Relaxed surfaces of Zn5S5CuBr (Pmc21)

Miller indices refer to the conventional cell with roughly a = 3.8 Å, b = 19.9 Å, c = 6.3 Å. A slab's termination, or an adsorbate's site, needn't be the most stable one. Unless it was free, the lattice is the bulk crystal's, which may come from another functional.

A (133) slab (12 Br, 12 Cu, 60 S and 60 Zn atoms), relaxed in r2SCAN+rVV10 with the first 48 atoms held:
144
Lattice="13.122 0 0 -2.9861 20.6167 0 0 0 23.5732" pbc="T T F"
S 3.921 8.679 10.605
Br 5.607 12.188 10.618
S 0.573 1.86 10.677
S 2.261 5.244 10.66
Zn 8.363 8.441 10.667
S 7.338 15.72 10.725
S 9.021 19.098 10.696
Zn 5.065 1.777 10.88
Zn 6.749 5.146 10.851
Br 10.479 9.804 10.909
S -0.95 13.31 10.936
Zn -1.282 15.576 10.93
Zn 0.394 19.006 10.902
S 7.136 2.86 10.957
S 8.831 6.231 10.951
S 0.768 16.716 10.982
S 2.458 20.099 10.97
Cu 1.915 9.324 11.128
Cu 10.165 12.488 11.052
Zn 3.491 13.481 11.112
Zn 11.631 2.833 11.181
Zn 0.211 6.249 11.201
Zn 5.256 16.702 11.196
Zn 6.951 20.066 11.187
S 10.316 1.37 12.444
S 12.004 4.755 12.427
Zn 4.984 7.952 12.435
S 0.543 8.189 12.372
Br 2.229 11.699 12.385
S 3.96 15.231 12.492
S 5.643 18.608 12.463
Zn 1.687 1.287 12.648
Zn 3.37 4.657 12.619
S 3.757 2.37 12.725
S 5.453 5.742 12.719
Br 7.1 9.315 12.677
S 8.793 12.82 12.703
Zn 8.462 15.087 12.697
S 10.511 16.227 12.749
Zn 10.138 18.516 12.67
S -0.92 19.61 12.737
Cu 6.786 11.998 12.819
Zn 8.252 2.343 12.949
Cu 11.658 8.835 12.895
Zn 0.112 12.992 12.879
Zn 9.955 5.759 12.968
Zn 1.877 16.212 12.964
Zn 3.572 19.577 12.955
S 10.886 9.652 6.78
Br -0.691 13.175 6.823
S 7.438 2.813 7.009
S 2.758 20.066 7.039
S 9.002 6.376 7.082
S 1.155 16.859 7.05
Br 4.114 10.846 7.243
S 6.014 14.353 7.188
S 0.804 3.835 7.342
S 2.493 7.182 7.332
S 12.246 0.463 7.351
Cu 9.171 8.632 7.448
S 7.621 17.72 7.351
Zn 5.77 16.51 7.799
Zn 12.096 2.636 7.866
Zn 0.643 6.005 7.866
Zn 2.449 9.322 7.861
Zn 7.427 19.887 7.879
Zn 5.637 3.425 8.028
Cu 4.116 13.863 8.014
Zn 3.962 0.11 8.077
Zn 7.106 6.844 8.114
Zn -0.659 17.402 8.087
Zn 10.841 14.028 8.283
Zn 11.711 8.984 8.686
S 7.295 9.036 8.755
Br 8.966 12.595 8.806
S 3.884 2.273 8.923
S 5.481 5.566 8.94
S 10.703 16.181 8.948
Zn 8.392 2.293 8.962
Zn 10.075 5.687 8.971
Zn 2.059 16.131 8.971
Zn 3.731 19.514 8.98
S -0.781 19.554 8.954
Cu 5.209 9.781 9.149
Cu 0.203 13.171 9.052
Br 0.696 10.363 9.171
S 2.345 13.838 9.202
Zn 6.867 13.997 9.241
S 4.155 17.236 9.247
S 8.786 0.012 9.273
Zn 1.838 3.341 9.343
S 10.466 3.408 9.251
S -0.974 6.793 9.251
Zn 3.506 6.753 9.377
Zn 8.576 17.195 9.369
Zn -2.849 20.574 9.353
S 10.148 7.737 14.142
Br -1.181 11.169 14.098
S 6.932 0.901 14.193
S 8.705 4.236 14.171
S 2.278 18.128 14.214
Zn 1.491 7.568 14.285
S 0.63 14.726 14.263
S 0.306 1.99 14.445
Br 3.628 8.962 14.448
Zn 11.313 0.87 14.482
Zn -0.029 4.343 14.459
S 2.141 5.374 14.522
S 5.303 12.257 14.472
Zn 5.074 14.585 14.496
S 7.154 15.753 14.512
Zn 6.627 17.972 14.488
S 8.732 19.172 14.456
Zn 4.878 1.912 14.763
Zn 6.705 5.172 14.803
Zn 9.759 12.502 14.75
Zn -1.5 15.631 14.773
Zn 0.224 19.067 14.765
Cu 8.071 8.274 14.934
Cu 5.211 7.748 15.534
Cu 3.469 11.789 15.509
Zn 1.941 1.263 15.636
Zn 11.527 6.894 15.64
Zn 10.32 18.328 15.628
Zn 4.108 5.451 15.699
Cu 0.484 11.367 15.651
Zn 8.402 0.182 15.761
Zn 10.148 3.551 15.78
Zn 3.766 17.393 15.781
Zn 2.086 13.974 15.937
Br 8.628 10.578 15.96
S 3.759 0.313 16.13
S 5.4 3.705 16.084
Zn 6.861 12.544 16.12
S 10.485 14.182 16.116
S -0.914 17.529 16.135
Zn 8.215 14.426 16.203
S 6.968 6.923 16.265
Br 0.319 8.275 16.324
S 10.2 1.401 16.41
S 11.913 4.822 16.381
S 3.886 15.269 16.39
S 5.527 18.661 16.398
S 1.954 11.999 17.012

A (123) slab (12 Br, 12 Cu, 60 S and 60 Zn atoms), relaxed in r2SCAN+rVV10 with the first 53 atoms held:
144
Lattice="13.122 0 0 -6.3647 20.2048 0 0 0 24.8778" pbc="T T F"
S 5.643 18.468 10.492
Zn 11.631 2.641 10.594
Zn -2.984 18.395 10.705
S -0.92 19.49 10.677
S 3.96 15.106 10.815
Zn 3.572 19.476 10.896
Br 2.229 11.579 11.018
Zn -4.66 14.981 11.032
S -2.611 16.121 10.985
S 8.793 12.724 11.237
Zn 1.877 16.126 11.2
S 0.543 8.081 11.312
Zn 4.984 7.85 11.395
Cu 6.786 11.915 11.425
Zn 0.112 12.91 11.397
Br 7.1 9.229 11.517
S -1.118 4.665 11.667
Cu -1.464 8.77 11.776
Zn 3.37 4.584 11.867
S 5.453 5.673 11.871
S 10.316 1.295 11.98
Zn 9.955 5.713 12.119
Zn 1.687 1.23 12.19
S 3.757 2.316 12.172
S 2.264 18.135 12.295
Zn 8.252 2.308 12.398
Zn 6.759 18.062 12.508
S -4.299 19.157 12.48
S 0.581 14.773 12.619
Zn 0.194 19.143 12.7
Br -1.15 11.246 12.822
Zn 5.083 14.648 12.836
S 7.132 15.788 12.788
S 5.415 12.391 13.04
Zn -1.501 15.793 13.003
S 10.286 7.749 13.115
Zn 1.605 7.517 13.199
Cu 3.408 11.582 13.228
Zn -3.266 12.577 13.2
Br 3.722 8.896 13.32
S 8.626 4.332 13.471
Cu 8.279 8.437 13.58
Zn -0.008 4.251 13.67
S 2.074 5.34 13.675
S 6.937 0.962 13.783
Zn 6.576 5.38 13.922
Zn 11.43 0.897 13.994
S 0.378 1.983 13.976
S -1.115 17.802 14.098
Zn 4.874 1.975 14.201
Zn 3.38 17.729 14.312
S 5.444 18.824 14.283
S -2.798 14.441 14.422
S 12.287 0.159 6.97
S -2.131 16.089 7.041
Br 9.172 12.373 7.106
S 7.492 8.974 7.315
S 4.279 16.757 7.268
S 2.616 13.393 7.416
Zn 4.328 18.983 7.434
Br 0.725 9.976 7.737
Zn 2.444 15.595 7.798
S 5.64 5.016 7.94
Zn -4.053 16.349 7.934
Zn 3.134 0.082 8.167
S 4.053 2.014 8.243
S -0.881 6.339 8.196
Cu 5.662 8.653 8.308
Cu 0.716 12.972 8.286
S 10.639 3.02 8.519
Zn 7.505 13.121 8.522
Zn -0.93 8.524 8.567
Zn 10.39 5.227 8.845
Zn 4.061 6.209 8.8
S -4.344 18.584 8.806
S 2.509 19.859 8.796
Zn -1.409 15.327 9.006
S 7.32 15.343 8.997
Zn 6.731 19.866 8.953
Zn 8.81 1.931 9.102
Zn 8.204 8.069 9.108
Br 5.578 11.838 9.207
S 0.786 16.403 9.177
Zn 2.214 2.888 9.261
Zn 5.222 16.465 9.34
Cu -3.185 12.325 9.377
Zn 0.724 18.622 9.366
S 3.876 8.361 9.481
S -1.05 13.094 9.481
Zn 3.491 13.261 9.485
Cu 1.748 9.01 9.706
Br -2.711 9.613 9.75
S 2.258 5.04 9.873
Zn 6.67 4.956 9.889
S 8.738 6.092 10.134
S 0.588 1.603 10.197
Zn 0.163 6.049 10.242
Zn 5.088 1.598 10.332
S 7.127 2.674 10.415
Zn -3.268 18.66 14.504
Br 8.501 10.918 14.602
S 3.777 15.443 14.598
Zn 1.67 14.407 14.717
S 1.797 12.05 14.771
Zn -4.886 15.513 14.889
S 6.886 7.425 14.971
Zn 6.484 12.55 15.022
Zn -1.895 7.317 15.089
Br 0.263 8.683 15.134
S 5.266 3.974 15.302
S -1.386 5.058 15.431
S 3.459 0.597 15.472
Zn 9.691 3.736 15.518
Zn 3.622 11.353 15.674
Zn 0.379 17.171 15.699
Zn 8.128 0.457 15.754
S 10.203 1.49 15.864
Zn 3.207 5.064 15.874
Cu 0.007 11.505 15.88
Cu 5.025 7.471 16.032
Zn 1.349 1.571 16.091
Cu -2.935 11.225 16.104
Zn -1.365 13.82 16.146
S -4.022 17.265 16.104
S 2.152 18.459 16.137
Cu 1.966 7.731 16.282
Zn 5.302 15.737 16.312
S 7.004 14.224 16.369
Zn 8.24 6.594 16.512
S 0.457 15.116 16.532
Zn 5.143 19.531 16.601
Zn 0.248 4.467 16.715
Br 5.471 10.77 16.814
Zn 5.064 0.719 16.884
Zn 6.801 3.379 16.881
Br 10.088 8.124 17.091
Zn -5.704 18.242 17.136
S 2.054 3.498 17.239
S 8.603 4.595 17.398
S 3.502 6.809 17.352
S -1.447 11.941 17.396
S 0.272 0.248 17.555
S 6.932 1.27 17.729
S 5.349 17.458 17.718
